Relaxed structures from a DFT study of these cases:
- the reaction Hf* + 4 F* → Hf vacancy + HfF4(g) at a top Hf atom (originally bonded to 5 F and 1 O) on amorphous HfO2 with 6.7 F per nm²
- the reaction Hf(hfac)2* + F* + Hhfac(g) → Hf(hfac)3* + HF(g) at a top Hf atom (originally bonded to 5 F and 1 O) on amorphous HfO2 with 6.7 F per nm²
- a top Hf atom (originally bonded to 5 F and 1 O) carrying 3 hfac (the surface has 3 F fewer) on amorphous HfO2 with 6.7 F per nm²
- a top Hf atom (originally bonded to 5 F and 1 O) carrying 2 hfac (the surface has 2 F fewer) on amorphous HfO2 with 6.7 F per nm²
- the reaction Hf* + 4 F* + 3 Hhfac(g) → Hf vacancy + HfF(hfac)3(g) + 3 HF(g) at a top Hf atom (originally bonded to 5 F and 1 O) on amorphous HfO2 with 6.7 F per nm²
- the reaction Hf(hfac)3* + F* → Hf vacancy + HfF(hfac)3(g) at a top Hf atom (originally bonded to 5 F and 1 O) on amorphous HfO2 with 6.7 F per nm²

They can include metastable forms and reference structures, such as a clean host or a free molecule. Learned potentials proposed many of the starting structures, and made any amorphous part.

A slab (C15F23H9Hf28O61), relaxed in r2SCAN+rVV10 with the first 49 atoms held:
136
Lattice="11.0452 0 0 -0.3012 10.8186 0 0 0 32.5" pbc="T T F"
H 3.936 6.808 6
O 4.147 7.473 6.655
H 0.503 1.544 7.021
H 2.618 3.776 7.005
O 1.034 0.885 7.479
O 1.971 3.436 7.627
H 6.892 8.544 7.691
O 1.544 9.102 7.869
O 9.528 8.735 8.066
Hf 3.057 7.979 8.209
H 4.377 10.627 8.22
O 2.018 6.307 8.3
O 4.565 9.685 8.312
O 6.901 8.257 8.61
Hf -0.088 9.996 8.559
O 10.165 4.413 8.75
Hf 2.333 1.742 8.914
O 4.261 1.958 8.916
Hf 1.026 4.792 8.981
H 6.879 6.044 8.958
O 9.872 0.572 9.287
O 6.962 5.309 9.578
O 7.571 2.533 9.751
Hf 8.725 8.243 9.782
O 1.72 0.124 9.932
Hf 5.617 9.168 10.042
O 1.548 3.061 10.13
Hf 8.717 4.309 10.109
O 3.958 7.954 10.117
Hf 5.618 2.347 10.356
O 9.403 6.454 10.389
O 10.53 9.066 10.431
O 5.564 0.263 10.567
Hf 8.797 1.012 10.78
O 7.66 9.826 10.836
O 0.983 5.385 10.872
O 5.046 4.194 10.951
O 6.887 7.56 10.973
O 9.74 2.813 11.216
Hf 6.206 5.764 11.69
O 1.466 8.172 11.661
Hf 0.733 10.249 11.7
Hf -0.152 6.857 11.828
Hf 0.517 3.438 11.92
O 7.726 4.499 11.956
O 4.279 2.079 12.061
O 6.846 1.814 12.203
Hf 3.387 7.977 12.179
O 5.192 9.052 12.168
O 9.966 0.187 12.243
O 0.992 1.507 12.34
O 4.17 6.127 12.359
Hf 5.183 0.303 12.625
O 10.286 5.043 12.592
O 2.769 10.196 12.563
Hf 4.047 3.953 12.799
O 9.392 8.122 12.797
Hf 7.381 8.678 12.765
O 2.08 4.094 13.241
O 6.806 6.838 13.445
O 6.714 10.464 13.493
Hf 7.419 3.187 13.609
O 5.771 4.326 13.597
O 0.405 9.907 13.714
O 0.401 6.877 13.911
Hf 10.731 1.063 13.97
O -0.063 3.145 14.199
O 2.969 8.108 14.22
O 8.804 1.745 14.282
O 4.469 0.052 14.524
Hf 10.275 5.154 14.57
Hf 2.206 10.082 14.733
O 8.303 4.71 14.792
Hf 10.112 8.61 14.762
O 3.796 2.817 14.889
O 7.87 8.712 14.911
O 1.534 1.197 15.008
O 6.476 1.92 15.057
Hf 1.838 3.262 15.143
Hf 7.849 0.168 15.165
Hf 7.422 6.58 15.346
O 9.552 10.532 15.348
Hf 1.909 6.877 15.41
O 9.452 6.813 15.523
O 3.42 5.47 15.683
O 0.846 5.058 15.781
O 0.937 8.649 15.827
Hf 4.772 1.441 15.908
F 5.487 7.434 15.973
F 6.141 5.117 16.215
F 3.287 0.001 16.594
F 6.484 0.038 16.696
F 10.083 2.495 17.073
F 2.988 7.448 17.138
O 1.763 2.945 17.242
Hf 4.547 6.029 17.163
O 7.485 6.971 17.497
F 9.722 8.803 17.589
O 4.645 2.332 17.804
F 0.067 0.912 18.139
C 10.791 2.2 18.196
C 1.002 3.09 18.229
F 10.121 6.769 18.271
O 3.125 5.054 18.465
C 7.905 7.613 18.493
C 9.421 7.875 18.535
O 5.785 4.877 18.658
O 4.946 7.443 18.852
F 4.272 10.642 19.01
C 4.655 2.163 19.064
F 2.682 0.874 19.187
F 9.978 2.392 19.24
C 1.172 3.978 19.28
C 2.193 4.931 19.293
C 7.144 8.119 19.531
C 3.966 0.886 19.557
C 5.995 4.129 19.623
C 5.751 7.987 19.633
F 9.843 8.36 19.703
F 8.2 4.977 19.802
F 1.903 7.174 19.92
C 5.305 2.955 19.981
H 0.445 3.991 20.076
H 7.653 8.631 20.332
C 2.18 5.972 20.424
C 7.169 4.548 20.541
F 4.006 0.769 20.888
C 5.166 8.567 20.949
F 3.856 8.75 20.887
H 5.419 2.58 20.987
F 3.388 6.009 21.008
F 7.603 3.536 21.301
F 5.749 9.742 21.254
F 6.791 5.541 21.355
F 1.277 5.699 21.374
F 5.423 7.729 21.97

A slab (C15F23H9Hf28O61), relaxed in r2SCAN+rVV10 with the first 49 atoms held:
136
Lattice="11.0452 0 0 -0.3012 10.8186 0 0 0 32.5" pbc="T T F"
H 3.936 6.808 6
O 4.147 7.473 6.655
H 0.503 1.544 7.021
H 2.618 3.776 7.005
O 1.034 0.885 7.479
O 1.971 3.436 7.627
H 6.892 8.544 7.691
O 1.544 9.102 7.869
O 9.528 8.735 8.066
Hf 3.057 7.979 8.209
H 4.377 10.627 8.22
O 2.018 6.307 8.3
O 4.565 9.685 8.312
O 6.901 8.257 8.61
Hf -0.088 9.996 8.559
O 10.165 4.413 8.75
Hf 2.333 1.742 8.914
O 4.261 1.958 8.916
Hf 1.026 4.792 8.981
H 6.879 6.044 8.958
O 9.872 0.572 9.287
O 6.962 5.309 9.578
O 7.571 2.533 9.751
Hf 8.725 8.243 9.782
O 1.72 0.124 9.932
Hf 5.617 9.168 10.042
O 1.548 3.061 10.13
Hf 8.717 4.309 10.109
O 3.958 7.954 10.117
Hf 5.618 2.347 10.356
O 9.403 6.454 10.389
O 10.53 9.066 10.431
O 5.564 0.263 10.567
Hf 8.797 1.012 10.78
O 7.66 9.826 10.836
O 0.983 5.385 10.872
O 5.046 4.194 10.951
O 6.887 7.56 10.973
O 9.74 2.813 11.216
Hf 6.206 5.764 11.69
O 1.466 8.172 11.661
Hf 0.733 10.249 11.7
Hf -0.152 6.857 11.828
Hf 0.517 3.438 11.92
O 7.726 4.499 11.956
O 4.279 2.079 12.061
O 6.846 1.814 12.203
Hf 3.387 7.977 12.179
O 5.192 9.052 12.168
O 9.966 0.185 12.237
O 0.992 1.506 12.331
O 4.175 6.127 12.359
Hf 5.182 0.304 12.624
O 10.282 5.042 12.591
O 2.772 10.191 12.556
Hf 4.05 3.952 12.801
O 9.386 8.12 12.798
Hf 7.377 8.683 12.768
O 2.083 4.097 13.234
O 6.807 6.844 13.464
O 6.712 10.468 13.51
Hf 7.415 3.191 13.618
O 5.768 4.331 13.609
O 0.408 9.896 13.704
O 0.394 6.87 13.909
Hf 10.728 1.061 13.957
O -0.063 3.142 14.192
O 2.97 8.1 14.217
O 8.8 1.749 14.288
O 4.455 0.065 14.515
Hf 10.262 5.145 14.57
Hf 2.203 10.081 14.726
O 8.29 4.716 14.798
Hf 10.114 8.603 14.754
O 3.801 2.813 14.89
O 7.865 8.717 14.92
O 1.535 1.188 14.985
O 6.482 1.928 15.086
Hf 1.843 3.258 15.131
Hf 7.848 0.176 15.181
O 9.556 10.524 15.299
Hf 7.415 6.618 15.368
Hf 1.9 6.869 15.394
O 9.448 6.804 15.53
O 3.409 5.448 15.671
O 0.838 5.042 15.782
O 0.938 8.641 15.817
Hf 4.768 1.426 15.921
F 5.449 7.424 16.01
F 6.196 5.169 16.306
F 2.977 10.8 16.595
F 6.085 10.807 16.639
F 10.125 2.248 17.119
F 2.962 7.433 17.132
O 1.833 2.864 17.208
Hf 4.497 6.001 17.176
O 7.494 7.305 17.51
F 9.808 8.663 17.45
F 8.503 10.374 17.824
F 0.344 0.669 17.908
O 4.654 2.235 17.859
C 10.948 1.896 18.147
C 1.06 2.909 18.196
C 7.615 8.239 18.336
C 8.87 9.139 18.271
O 3.009 5.022 18.435
O 5.656 4.806 18.663
O 4.827 7.305 18.928
C 4.586 2.102 19.12
F 4.297 10.572 19.083
F 2.667 0.73 19.236
C 1.13 3.814 19.24
C 2.064 4.855 19.238
F 10.211 1.883 19.261
C 6.769 8.613 19.368
F 9.435 9.316 19.465
C 3.947 0.798 19.614
C 5.516 8.07 19.634
C 5.761 4.157 19.712
F 1.753 7.12 19.784
H 0.399 3.77 20.03
C 5.096 2.968 20.061
H 7.131 9.365 20.051
C 1.929 5.921 20.336
F 7.263 5.862 20.445
F 7.862 3.802 20.717
C 6.812 4.646 20.735
F 3.983 0.687 20.946
C 4.931 8.402 21.026
F 3.62 8.616 20.988
H 5.122 2.651 21.092
F 3.05 5.932 21.073
F 0.902 5.69 21.166
F 5.51 9.476 21.585
F 5.165 7.358 21.844
F 6.315 4.654 21.977

A slab (C15F23H9Hf28O61), relaxed in r2SCAN+rVV10 with the first 49 atoms held:
136
Lattice="11.0452 0 0 -0.3012 10.8186 0 0 0 32.5" pbc="T T F"
H 3.936 6.808 6
O 4.147 7.473 6.655
H 0.503 1.544 7.021
H 2.618 3.776 7.005
O 1.034 0.885 7.479
O 1.971 3.436 7.627
H 6.892 8.544 7.691
O 1.544 9.102 7.869
O 9.528 8.735 8.066
Hf 3.057 7.979 8.209
H 4.377 10.627 8.22
O 2.018 6.307 8.3
O 4.565 9.685 8.312
O 6.901 8.257 8.61
Hf -0.088 9.996 8.559
O 10.165 4.413 8.75
Hf 2.333 1.742 8.914
O 4.261 1.958 8.916
Hf 1.026 4.792 8.981
H 6.879 6.044 8.958
O 9.872 0.572 9.287
O 6.962 5.309 9.578
O 7.571 2.533 9.751
Hf 8.725 8.243 9.782
O 1.72 0.124 9.932
Hf 5.617 9.168 10.042
O 1.548 3.061 10.13
Hf 8.717 4.309 10.109
O 3.958 7.954 10.117
Hf 5.618 2.347 10.356
O 9.403 6.454 10.389
O 10.53 9.066 10.431
O 5.564 0.263 10.567
Hf 8.797 1.012 10.78
O 7.66 9.826 10.836
O 0.983 5.385 10.872
O 5.046 4.194 10.951
O 6.887 7.56 10.973
O 9.74 2.813 11.216
Hf 6.206 5.764 11.69
O 1.466 8.172 11.661
Hf 0.733 10.249 11.7
Hf -0.152 6.857 11.828
Hf 0.517 3.438 11.92
O 7.726 4.499 11.956
O 4.279 2.079 12.061
O 6.846 1.814 12.203
Hf 3.387 7.977 12.179
O 5.192 9.052 12.168
O 9.979 0.192 12.236
O 0.995 1.518 12.348
O 4.174 6.128 12.366
Hf 5.188 0.308 12.633
O 10.288 5.035 12.604
O 2.769 10.207 12.562
Hf 4.055 3.949 12.815
O 9.396 8.13 12.784
Hf 7.38 8.67 12.762
O 2.086 4.076 13.265
O 6.837 6.82 13.445
O 6.723 10.458 13.472
Hf 7.42 3.176 13.599
O 5.778 4.336 13.614
O 0.414 9.922 13.715
O 0.385 6.871 13.904
Hf 10.74 1.073 13.973
O -0.057 3.148 14.248
O 2.924 8.13 14.189
O 8.81 1.748 14.259
O 4.441 0.099 14.52
Hf 10.264 5.138 14.585
Hf 10.096 8.619 14.749
Hf 2.209 10.112 14.736
O 8.29 4.688 14.835
O 3.829 2.845 14.92
O 7.875 8.71 14.908
O 1.542 1.219 15.032
O 6.456 1.872 14.981
Hf 7.85 0.157 15.151
Hf 1.867 3.289 15.184
O 9.557 10.535 15.335
Hf 7.417 6.559 15.356
Hf 1.856 6.912 15.378
O 9.445 6.815 15.523
O 3.38 5.516 15.628
O 0.826 5.051 15.813
O 0.893 8.666 15.825
Hf 4.801 1.45 15.941
F 5.515 7.438 15.858
F 6.119 5.16 16.388
F 6.053 10.672 16.527
F 3.333 0.069 16.64
F 3.089 7.728 16.88
F 8.368 1.595 17.101
Hf 4.445 6.171 17.101
O 2.253 2.954 17.293
O 7.506 6.956 17.539
F 9.765 8.869 17.625
O 5.703 2.311 17.723
F 0.524 0.879 17.85
O 2.656 5.633 18.262
F 10.105 6.822 18.294
C 7.921 1.636 18.402
C 1.661 2.881 18.413
C 6.668 2.539 18.496
C 7.903 7.713 18.462
O 4.989 7.71 18.563
C 9.421 7.94 18.551
F 7.687 0.388 18.784
C 1.23 1.46 18.827
O 5.002 4.95 18.815
F 2.314 0.721 19.075
F 8.945 2.102 19.11
C 1.884 5.219 19.14
C 1.392 3.915 19.293
C 5.716 8.424 19.275
C 7.112 8.419 19.354
F 4.614 10.503 19.36
C 6.744 3.501 19.49
C 5.853 4.562 19.636
F 9.809 8.407 19.739
F 1.514 7.48 19.751
F 0.474 1.454 19.937
H 7.59 9.039 20.093
C 4.954 9.455 20.133
H 7.551 3.436 20.204
H 0.802 3.698 20.17
C 1.504 6.243 20.233
F 3.84 8.935 20.64
F 0.296 5.996 20.763
C 5.968 5.31 20.987
F 5.149 6.351 21.062
F 5.697 9.926 21.149
F 7.227 5.74 21.183
F 2.404 6.169 21.231
F 5.667 4.468 21.988

A slab (C15F23H9Hf28O61), relaxed in r2SCAN+rVV10 with the first 49 atoms held:
136
Lattice="11.0452 0 0 -0.3012 10.8186 0 0 0 32.5" pbc="T T F"
H 3.936 6.808 6
O 4.147 7.473 6.655
H 0.503 1.544 7.021
H 2.618 3.776 7.005
O 1.034 0.885 7.479
O 1.971 3.436 7.627
H 6.892 8.544 7.691
O 1.544 9.102 7.869
O 9.528 8.735 8.066
Hf 3.057 7.979 8.209
H 4.377 10.627 8.22
O 2.018 6.307 8.3
O 4.565 9.685 8.312
O 6.901 8.257 8.61
Hf -0.088 9.996 8.559
O 10.165 4.413 8.75
Hf 2.333 1.742 8.914
O 4.261 1.958 8.916
Hf 1.026 4.792 8.981
H 6.879 6.044 8.958
O 9.872 0.572 9.287
O 6.962 5.309 9.578
O 7.571 2.533 9.751
Hf 8.725 8.243 9.782
O 1.72 0.124 9.932
Hf 5.617 9.168 10.042
O 1.548 3.061 10.13
Hf 8.717 4.309 10.109
O 3.958 7.954 10.117
Hf 5.618 2.347 10.356
O 9.403 6.454 10.389
O 10.53 9.066 10.431
O 5.564 0.263 10.567
Hf 8.797 1.012 10.78
O 7.66 9.826 10.836
O 0.983 5.385 10.872
O 5.046 4.194 10.951
O 6.887 7.56 10.973
O 9.74 2.813 11.216
Hf 6.206 5.764 11.69
O 1.466 8.172 11.661
Hf 0.733 10.249 11.7
Hf -0.152 6.857 11.828
Hf 0.517 3.438 11.92
O 7.726 4.499 11.956
O 4.279 2.079 12.061
O 6.846 1.814 12.203
Hf 3.387 7.977 12.179
O 5.192 9.052 12.168
O 9.968 0.193 12.262
O 0.997 1.507 12.361
O 4.168 6.134 12.359
Hf 5.199 0.322 12.646
O 10.288 5.041 12.59
O 2.763 10.196 12.6
Hf 4.032 3.945 12.801
O 9.402 8.115 12.797
Hf 7.372 8.664 12.769
O 2.045 4.128 13.217
O 6.793 6.844 13.484
O 6.715 10.455 13.506
Hf 7.417 3.199 13.593
O 5.764 4.332 13.609
O 0.421 9.906 13.729
O 0.384 6.876 13.911
Hf 10.743 1.064 13.995
O -0.065 3.15 14.213
O 2.977 8.083 14.227
O 8.813 1.759 14.332
O 4.46 0.098 14.551
O 3.753 2.752 14.638
Hf 10.244 5.156 14.574
O 8.271 4.769 14.745
Hf 10.112 8.616 14.749
Hf 2.224 10.126 14.739
O 6.441 1.878 14.916
O 7.887 8.708 14.862
O 1.556 1.186 15.047
Hf 1.839 3.338 15.121
Hf 7.835 0.186 15.18
Hf 7.481 6.63 15.424
Hf 1.878 6.872 15.381
O 9.552 10.521 15.372
O 3.164 5.118 15.565
O 9.506 6.837 15.611
O 0.753 5.043 15.831
Hf 4.753 1.602 15.862
O 0.96 8.637 15.853
F 5.513 6.358 16.089
F 3.43 0.189 16.711
F 6.464 0.206 16.716
F 5.276 3.536 16.736
F 3.148 7.203 16.964
F 0.23 2.369 17.152
O 2.76 2.946 17.17
Hf 4.192 5.235 17.206
O 7.498 5.209 17.177
O 7.564 7.9 17.276
F 0.977 0.449 17.859
C 0.925 1.741 18.141
C 2.308 2.403 18.244
F 9.159 3.29 18.294
C 7.964 5.296 18.342
C 8.114 7.687 18.384
F 9.915 9.159 18.439
O 2.445 5.304 18.46
O 4.897 6.674 18.708
F 7.969 10.026 18.834
F 7.117 3.152 18.961
C 8.207 3.928 18.997
C 8.327 6.459 19.006
C 8.719 8.941 19.033
O 4.59 4.052 19.081
F 5.117 9.453 19.136
F 0.239 1.891 19.275
F 0.019 5.084 19.251
C 2.164 6.043 19.442
C 2.938 2.378 19.464
C 4.225 7.327 19.545
C 4.079 3.152 19.766
H 8.766 6.418 19.989
C 2.923 7.071 19.98
C 0.841 5.669 20.119
C 4.954 8.555 20.112
H 2.497 1.793 20.259
F 8.61 4.015 20.268
F 8.938 8.809 20.345
F 6.164 8.216 20.578
F 0.219 6.73 20.651
H 2.504 7.672 20.771
F 5.396 1.702 21.082
C 4.751 2.877 21.128
F 1.086 4.794 21.113
F 4.28 9.142 21.11
F 5.621 3.829 21.443
F 3.832 2.804 22.105
